Relaxed structures: amorphous Y37Ti31Hf19Si13 oxide

A learned potential made each cell by melting and quenching, and DFT then relaxed it at 0 K.

A cell of the glass, with its volume free (Hf7O67Si5Ti11Y14), relaxed in r2SCAN+rVV10:
104
Lattice="10.9898 0 0 0 10.9898 0 0 0 10.9898" pbc="T T T"
O 5.957 0.23 0.029
O 9.268 3.856 0.084
Ti 5.554 6.611 0.076
O 0.697 7.371 0.184
O 5.738 8.496 0.204
O 1.585 0.682 0.262
O 10.295 9.708 0.51
Y 3.065 4.467 0.629
O 3.561 6.904 0.585
O 4.208 2.207 0.786
Si 0.942 2.013 0.868
Ti 9.182 0.053 1.032
Ti 6.23 1.854 0.971
Y 1.455 9.562 1.186
O 3.631 10.44 1.201
O 10.5 1.58 1.53
O 7.912 1.47 1.744
Y 7.982 5.166 1.674
Si 0.403 6.704 1.683
Hf 5.539 9.828 1.661
O 5.816 6.138 1.833
O 9.809 6.365 1.806
O 7.715 9.919 1.846
O 1.377 5.433 1.942
O 1.753 2.479 2.238
O 6.382 3.471 2.205
O 5.646 0.777 2.576
Hf 3.465 1.148 2.582
O 0.549 8.04 2.612
O 3.882 4.002 2.86
O 1.561 10.954 2.908
O 9.723 10.672 3.033
Y 9.265 8.383 3.055
O 5.673 8.634 3.281
O 7.751 6.792 3.429
Si 5.377 3.827 3.453
Hf 7.779 0.397 3.604
Hf 0.029 1.264 3.638
Ti 5.924 6.869 3.65
O 3.93 10.344 3.705
Y 1.845 4.251 3.902
O 3.787 6.681 4.124
O 6.153 4.982 4.3
O 2.682 1.529 4.467
O 9.082 1.567 4.518
O 5.211 2.668 4.594
O 0.164 3.026 4.557
O 7.796 9.546 4.656
Ti 2.418 10.574 4.663
O 1.123 6.117 4.995
O 1.653 8.895 5.001
Ti 2.573 7.201 5.247
O 10.008 8.261 5.242
O 6.555 0.682 5.289
Y 5.395 9.643 5.346
O 0.526 0.203 5.426
O 6.106 7.238 5.643
O 9.207 4.954 5.707
Si 6.126 2.14 5.847
O 2.598 3.791 5.886
Hf 7.27 5.404 6.147
Ti 0.062 9.503 6.078
Y 9.632 2.927 6.187
O 7.34 3.168 6.171
O 3.437 10.698 6.242
O 3.815 8.367 6.375
Ti 8.228 8.913 6.384
Y 10.547 6.374 6.58
Y 3.063 1.821 6.759
O 5.377 5.087 6.978
O 2.887 6.113 6.966
O 8.329 7.12 6.959
O 5.237 2.013 7.203
O 6.728 9.516 7.175
O 9.575 9.868 7.221
Si 2.375 4.586 7.278
Hf 4.809 6.935 7.385
O 0.732 4.603 7.513
O 0.879 8.592 7.487
Hf 2.859 9.565 8.005
O 7.587 5.007 8.219
O 3.229 3.632 8.314
O 2.295 0.523 8.392
O 9.602 2.919 8.524
Y 5.584 3.793 8.677
O 3.578 7.696 8.838
O 10.02 6.509 8.905
O 6.155 7.265 8.88
O 4.515 10.177 8.892
Ti 8.021 6.653 9.072
Y 6.537 9.618 9.421
O 8.409 8.485 9.484
Y 10.54 8.701 9.468
Y 10.954 4.594 9.628
O 1.981 5.541 9.847
O 1.889 9.186 9.936
Ti 8.656 2.54 10.013
Y 3.555 0.61 10.242
Ti 2.468 7.231 10.206
O 8.89 0.719 10.325
O 6.797 2.677 10.251
O 4.877 5.023 10.35
O 1.189 3.229 10.846
O 7.464 6.145 10.805

A cell of the glass, with its volume free (Hf7O62Si4Ti11Y12), relaxed in r2SCAN+rVV10:
96
Lattice="10.689 0 0 0 10.689 0 0 0 10.689" pbc="T T T"
Ti 7.619 0.808 0.056
O 9.39 0.733 0.621
O 0.837 8.629 0.655
Y 9.387 8.865 0.727
O 4.248 10.18 0.698
O 4.327 5.281 0.761
O 6.682 2.115 0.905
O 3.253 2.644 0.874
Ti 2.597 9.353 0.899
O 7.291 9.828 0.947
O 1.576 5.034 1.074
Ti 7.662 6.026 1.071
O 6.1 7.366 1.149
O 0.587 2.389 1.174
O 8.582 4.291 1.165
Ti 1.822 3.57 1.932
O 3.417 7.778 1.86
Ti 4.715 6.36 2.083
Y 4.08 1.118 2.23
O 6.508 5.182 2.307
O 8.454 7.379 2.32
O 2.04 10.535 2.282
Hf 10.628 0.837 2.511
Hf 7.327 3.337 2.566
O 9.771 9.782 2.777
O 9.061 2.196 2.858
Y 6.702 8.891 2.894
O 5.428 2.792 3.012
O 2.741 2.581 3.414
O 0.593 4.114 3.511
O 3.795 5.241 3.513
O 4.886 10.125 3.456
O 5.404 7.314 3.79
O 1.077 7.505 3.977
Y 3.038 8.68 4.015
Y 9.757 8.078 4.114
Ti 4.218 3.469 4.246
O 0.258 1.527 4.381
O 7.792 3.632 4.521
Hf 9.791 3.183 4.56
Y 1.546 5.593 4.844
O 7.213 9.779 4.823
O 4.404 1.655 5.071
Ti 4.894 6.22 5.142
O 1.895 10.156 5.185
O 5.378 4.405 5.435
Hf 5.5 10.583 5.37
O 3.242 6.968 5.495
Y 2.189 1.706 5.588
O 10.051 5.159 5.635
O 2.788 3.963 5.692
O 8.421 7.291 5.813
O 4.296 9.174 5.911
O 10.292 9.01 6.104
Si 0.965 9.803 6.448
O 9.236 2.582 6.516
Si 8.952 5.942 6.546
Y 6.889 3.205 6.578
O 5.495 6.831 6.733
O 0.62 0.561 7.117
O 6.013 1.086 7.065
O 7.727 5.12 7.203
O 8.607 0.022 7.485
O 2.845 2.346 7.538
Hf 3.764 7.891 7.499
O 1.808 8.84 7.489
Hf 8.733 8.755 7.499
Ti 3.514 4.135 7.58
O 2.897 5.927 7.74
Ti 9.679 1.422 7.843
O 9.637 6.671 7.863
O 5.371 4.186 8.083
O 4.641 9.762 8.322
Si 5.434 0.498 8.473
Ti 6.388 6.165 8.461
O 7.244 7.837 8.573
O 0.201 2.132 9.131
O 4.86 6.94 9.121
O 9.96 9.078 9.1
O 8.334 2.104 9.339
O 4.701 1.606 9.371
O 3.115 3.991 9.384
Si 10.046 6.2 9.406
Ti 1.145 8.865 9.4
O 6.7 10.63 9.363
O 10.087 4.614 9.481
O 0.798 6.879 9.488
Y 2.363 1.839 9.601
O 2.96 8.244 9.779
O 1.809 10.456 10.046
O 6.813 5.349 10.078
Y 2.701 6.027 10.118
Y 5.57 8.813 10.208
Y 5.182 3.583 10.322
Hf 9.747 2.992 10.549
O 9.039 6.807 10.533

A cell of the glass, with its volume free (Hf6O65Si5Ti11Y14), relaxed in r2SCAN+rVV10:
101
Lattice="10.942 0 0 0 10.942 0 0 0 10.942" pbc="T T T"
O 10.432 3.614 0.003
O 3.183 8.017 0.044
Y 6.928 6.904 0.091
O 10.065 0.748 0.194
O 7.807 3.335 0.478
O 4.871 2.891 0.59
O 10.923 9.237 0.575
Ti 9.093 4.593 0.709
O 4.901 5.685 0.696
Y 6.404 1.224 0.816
Y 0.39 7.273 1.212
O 8.461 8.07 1.194
O 5.473 8.474 1.192
Hf 9.149 10.121 1.184
Y 2.539 4.101 1.651
O 2.401 1.631 1.823
O 7.573 5.67 1.881
Hf 3.938 7.187 1.868
O 2.19 6.286 2.041
O 10.148 5.532 2.092
Y 5.906 4.136 2.283
O 7.498 10.771 2.295
O 4.848 0.543 2.499
O 6.991 2.368 2.763
Ti 8.601 6.986 2.806
Si 3.67 1.55 2.941
O 9.85 0.141 2.953
O 10.189 8.208 2.997
O 3.987 3.142 3.127
O 0.985 3.67 3.057
O 4.864 6.037 3.305
O 3.657 8.694 3.289
Y 5.938 9.582 3.26
Y 0.676 1.485 3.52
O 9.684 2.868 3.803
Ti 10.449 4.518 3.782
Hf 8.162 1.352 3.924
O 7.513 7.973 3.906
O 2.862 0.852 4.186
Ti 10.185 9.562 4.242
O 9.069 5.9 4.337
O 0.945 10.036 4.258
Hf 2.899 9.793 4.773
O 6.937 10.899 4.831
O 5.867 4.334 4.855
Si 5.001 5.737 4.883
O 0.582 5.097 5.243
O 9.475 0.176 5.368
O 4.819 9.834 5.479
O 7.704 2.52 5.614
O 3.572 5.672 5.632
O 9.687 8.408 5.601
O 5.878 6.829 5.682
O 0.674 1.771 5.823
Hf 8.059 7.068 5.796
Si 5.826 0.067 5.996
O 5.153 1.51 6.141
Si 6.829 3.768 6.087
Ti 1.976 5.108 6.32
O 2.315 8.754 6.377
O 7.68 5.098 6.535
Ti 10.29 0.7 6.853
O 2.717 0.592 6.995
Si 1.73 1.899 7.085
O 2.232 3.464 7.127
O 7.329 8.327 7.226
Y 0.002 7.955 7.33
O 0.387 10.279 7.334
O 5.971 3.584 7.477
O 9.353 6.508 7.486
O 6.342 10.841 7.554
O 1.349 6.034 7.75
Y 5.397 7.389 7.792
Ti 2.535 9.889 7.938
Ti 5.624 1.806 8.003
O 9.081 0.525 8.245
O 0.659 1.866 8.361
Ti 8.394 5.318 8.407
O 9.395 3.834 8.468
O 4.019 8.973 8.589
Hf 7.808 9.775 8.687
O 4.119 2.242 8.821
O 3.828 6.102 8.832
O 1.434 8.518 8.898
O 9.544 8.885 8.872
O 6.582 5.786 9.051
Y 0.731 4.179 9.213
O 6.738 1.905 9.453
Ti 2.404 7.064 9.481
O 2.236 10.802 9.543
O 6.266 8.545 9.624
Y 4.834 4.274 9.712
Y 0.101 10.377 9.686
Y 8.931 2.104 9.841
O 8.879 5.817 10.303
O 2.468 3.655 10.43
O 1.155 6.138 10.368
Ti 4.701 9.188 10.465
Y 3.123 1.506 10.615
O 7.819 10.565 10.592
O 4.786 10.905 10.73

A cell of the glass, with its volume free (Hf7O64Si5Ti11Y12), relaxed in r2SCAN+rVV10:
99
Lattice="10.7669 0 0 0 10.7669 0 0 0 10.7669" pbc="T T T"
O 7.049 1.567 0.031
O 6.705 4.906 0.151
O 9.695 10.297 0.193
Si 1.242 1.782 0.513
O 5.897 7.987 0.724
O 4.773 0.135 0.945
O 1.703 0.252 0.875
Si 6.262 0.862 1.253
O 9.855 5.01 1.421
O 3.811 4.115 1.51
Y 7.989 3.534 1.554
Y 5.225 5.904 1.562
O 7.151 10.254 1.614
O 0.336 8.69 1.712
O 0.95 2.668 1.841
Si 6.884 8.645 1.821
Ti 3.191 0.259 1.971
O 9.2 1.65 1.974
O 8.352 8.079 2.212
Y 9.482 10.191 2.283
O 6.234 1.912 2.472
Y 10.495 6.79 2.56
Ti 2.496 3.573 2.739
O 1.612 5.264 2.737
O 3.384 1.735 2.917
O 6.818 5.041 2.889
O 3.91 7.024 3.063
O 3.017 9.693 3.214
O 6.151 8.501 3.272
O 0.455 0.35 3.365
O 9.052 3.775 3.534
Hf 10.3 2.206 3.563
Ti 2.706 6.039 4.04
O 3.526 4.263 4.13
O 1.286 2.975 4.331
O 9.25 6.263 4.345
O 1.337 7.404 4.293
O 9.974 8.955 4.335
Hf 1.124 9.539 4.343
Ti 7.795 4.821 4.42
Hf 4.506 8.744 4.383
Y 5.186 2.036 4.506
Y 7.911 8.059 4.729
O 5.097 10.635 4.959
O 9.182 1.539 5.133
O 6.91 3.297 5.114
O 6.928 6.14 5.516
O 3.921 6.811 5.546
O 7.83 10.099 5.616
Ti 2.105 3.513 5.849
O 1.818 5.322 5.777
O 2.979 9.122 5.883
Y 10.676 6.504 6.005
O 5.824 8.402 5.959
O 3.629 2.496 6.075
O 0.703 10.439 6.065
O 9.006 4.18 6.34
Ti 8.122 2.457 6.375
Si 2.986 7.64 6.59
Hf 9.539 10.321 6.689
O 6.308 1.5 6.798
Hf 6.189 10.24 6.814
O 9.115 8.063 6.852
O 0.767 3.109 7.086
Hf 5.782 6.57 7.077
O 1.491 7.6 7.187
O 9.171 1.342 7.558
O 5.307 4.815 7.821
O 3.861 7.386 7.946
Y 1.927 10.056 7.867
Y 4.417 2.006 8.034
Ti 9.061 4.776 8.109
O 10.609 5.701 8.052
O 7.657 5.987 8.245
O 4.598 10.399 8.249
O 2.317 1.329 8.306
O 7.837 9.984 8.253
O 7.661 3.28 8.388
O 2.848 3.976 8.5
O 6.245 7.985 8.531
Ti 8.159 8.083 8.494
O 10.64 9.867 8.532
Ti 1.376 2.824 8.743
Y 1.963 6.309 9.07
Ti 6.433 4.347 9.208
Y 8.851 0.958 9.663
O 2.18 8.654 9.728
Y 4.547 8.702 9.738
O 5.038 3.188 9.816
O 9.447 4.26 9.888
O 9.07 7.943 9.944
O 0.176 1.899 10.058
O 1.234 4.417 10.264
Ti 3.517 4.033 10.408
O 3.807 5.905 10.385
Hf 0.133 8.805 10.449
O 2.633 2.36 10.644
O 0.354 6.657 10.65
Si 10.574 5.083 10.753

A cell of the glass, with its volume free (Hf7O65Si4Ti11Y14), relaxed in r2SCAN+rVV10:
101
Lattice="10.9158 0 0 0 10.9158 0 0 0 10.9158" pbc="T T T"
Hf 8.988 5.529 0.341
O 2.691 6.57 0.5
O 5.208 4.647 0.59
O 0.61 8.439 0.661
Hf 7.011 8.319 0.798
O 1.187 2.042 1.002
O 5.424 1.215 1.058
O 3.147 9.735 1.146
Si 10.6 1.547 1.25
Ti 0.907 6.781 1.297
O 8.695 8.826 1.644
O 10.641 0.024 1.843
O 5.835 9.804 1.864
O 7.83 5.201 1.955
O 5.995 7.067 2.009
O 10.05 6.287 2.059
Y 3.953 7.845 2.148
O 9.828 2.604 2.178
Ti 5.874 5.128 2.176
Si 6.078 0.438 2.367
O 7.637 0.889 2.486
O 1.545 4.877 2.755
O 1.669 7.534 2.842
Y 1.714 10.127 2.819
O 6.229 3.579 3.078
O 4.152 5.634 3.056
Y 9.1 10.116 3.396
Ti 8.939 5.74 3.504
Y 0.617 3.027 3.56
O 5.246 0.706 3.721
Ti 8.264 2.362 3.686
Si 2.751 5.224 3.773
O 1.68 1.114 4.006
O 3.357 8.975 4.005
O 0.037 9.133 4
O 9.21 4.029 4.202
O 9.463 1.24 4.419
O 7.684 6.6 4.376
Ti 0.768 7.555 4.577
O 7.322 9.781 4.568
Y 4.96 2.776 4.67
O 2.956 3.864 4.695
O 10.425 6.265 4.781
O 7.131 1.981 5.035
O 2.436 6.351 4.955
Ti 6.155 0.122 5.482
O 0.273 2.793 5.766
Y 6.956 8.038 5.846
Hf 1.41 1.107 6.018
Hf 3.356 8.595 5.951
O 5.215 9.595 6.137
O 5.306 4.242 6.241
O 1.256 8.279 6.227
O 4.883 1.29 6.344
O 2.699 10.492 6.283
Y 10.202 4.652 6.391
O 4.591 7.059 6.516
O 10.822 10.885 6.538
Y 3.349 5.182 6.732
Y 9.082 1.451 6.777
O 9.2 8.09 6.828
O 7.318 0.162 6.903
O 8.35 3.602 6.89
Ti 6.806 4.492 7.262
O 1.227 5.044 7.36
O 7.112 6.319 7.416
O 2.476 1.734 7.646
Hf 10.815 9.187 7.722
Hf 3.911 0.219 7.808
O 7.041 8.706 8.222
O 3.682 9.022 8.209
O 9.745 5.729 8.374
Ti 8.589 7.284 8.368
O 9.217 10.554 8.518
O 10.377 2.539 8.602
Y 5.257 7.443 8.645
O 1.177 7.488 8.691
Ti 7.421 10.524 8.74
O 6.276 4.226 8.881
O 3.865 5.733 8.9
Ti 0.658 5.802 8.946
O 5.569 0.396 9.141
O 7.809 1.731 9.125
O 0.727 10.139 9.295
O 9.721 8.229 9.352
Y 1.792 2.123 9.714
Si 9.184 2.396 9.677
O 3.168 0.211 9.827
O 1.741 4.396 9.873
O 3.825 3.037 10.061
Y 2.272 8.858 10.062
Y 5.992 2.718 10.296
Ti 3.429 4.847 10.393
O 7.72 6.848 10.39
O 8.699 3.693 10.533
O 5.063 8.474 10.641
O 7.417 10.011 10.557
O 9.784 1.292 10.774
O 10.897 5.83 10.764
Y 9.847 9.844 10.792
Hf 4.777 10.494 10.907

A cell of the glass, with its volume free (Hf7O67Si5Ti11Y14), relaxed in r2SCAN+rVV10:
104
Lattice="10.9848 0 0 0 10.9848 0 0 0 10.9848" pbc="T T T"
Ti 9.495 4.63 0.082
O 6.572 7.925 0.35
O 9.868 8.47 0.281
O 10.789 5.993 0.367
Y 1.337 9.875 0.52
O 5.455 5.555 0.559
Y 7.879 9.652 0.767
O 2.743 0.828 0.998
O 2.263 4.477 1.133
O 8.225 5.964 1.103
Si 6.656 6.504 1.145
Y 3.216 6.599 1.081
Y 10.345 1.763 1.358
O 9.069 3.572 1.562
O 8.392 0.614 1.773
O 1.538 8.002 1.83
Y 10.259 7.133 2.137
O 0.167 10.635 2.453
O 1.137 2.434 2.631
O 6.126 10.582 2.57
Ti 2.576 1.194 2.748
O 4.028 8.162 2.655
Ti 1.987 4.121 2.844
O 6.558 6.556 2.798
O 8.635 8.791 2.828
Y 7.577 4.398 2.912
Si 7.299 0.66 2.986
O 6.545 2.161 2.974
O 3.876 2.58 3.025
O 0.487 5.123 3.138
O 3.248 5.628 3.057
O 2.972 10.423 3.087
Ti 4.785 9.467 3.564
O 8.981 6.016 3.736
Hf 2.018 8.69 3.709
Si 5.228 2.5 3.943
O 10.95 8.174 3.934
Hf 9.943 10.027 3.975
O 8.152 0.392 4.341
Hf 7.749 7.561 4.341
O 8.843 3.458 4.436
O 6.198 8.743 4.528
O 5.729 3.907 4.581
Si 3.047 5.87 4.646
Hf 10.287 4.748 4.711
O 2.188 1.353 4.819
O 5.094 1.299 5.019
O 2.519 4.368 4.997
O 1.974 7.036 4.958
O 10.582 0.797 5.054
O 3.756 9.212 5.102
O 1.001 9.832 5.176
O 4.441 6.334 5.273
Si 1.1 0.423 5.548
O 9.02 8.79 5.584
O 7.002 6.498 6.01
Y 9.086 2.02 6.082
O 0.163 3.498 6.067
O 9.973 5.922 6.314
Hf 5.391 4.936 6.381
Y 0.193 7.835 6.354
Y 5.221 8.152 6.459
Y 2.338 2.82 6.652
Ti 5.603 0.875 6.764
O 6.286 10.243 6.815
O 1.491 0.627 7.121
O 7.039 1.912 7.185
O 4.245 3.591 7.235
O 9.551 0.407 7.622
O 9.09 3.718 7.633
O 1.25 6.19 7.598
O 1.776 8.803 7.563
Y 8.256 9.541 7.614
Ti 10.941 4.725 7.687
O 4.385 6.294 7.822
O 4.132 0.766 7.873
O 6.506 4.672 8.03
Y 8.203 6.09 7.971
Ti 2.735 10.325 7.988
O 4.163 8.981 8.221
O 9.746 7.982 8.303
O 1.212 3.626 8.441
O 6.758 7.996 8.459
Hf 2.741 7.249 8.64
Hf 7.535 3.025 8.922
O 10.132 5.589 9.128
Ti 9.643 0.568 9.442
Y 4.719 4.524 9.504
Ti 5.468 8.628 9.736
O 8.442 10.262 9.722
O 2.528 10.585 9.688
O 5.803 2.586 9.832
O 2.68 5.566 9.906
O 8.002 4.67 9.98
Ti 10.584 7.391 9.961
O 1.268 8.017 10.027
O 8.812 2.007 10.099
O 3.148 2.942 10.075
Y 4.25 1.038 10.275
Ti 1.716 3.965 10.301
O 3.967 7.784 10.376
O 5.705 10.26 10.383
O 10.931 0.349 10.697
O 0.037 3.378 10.881
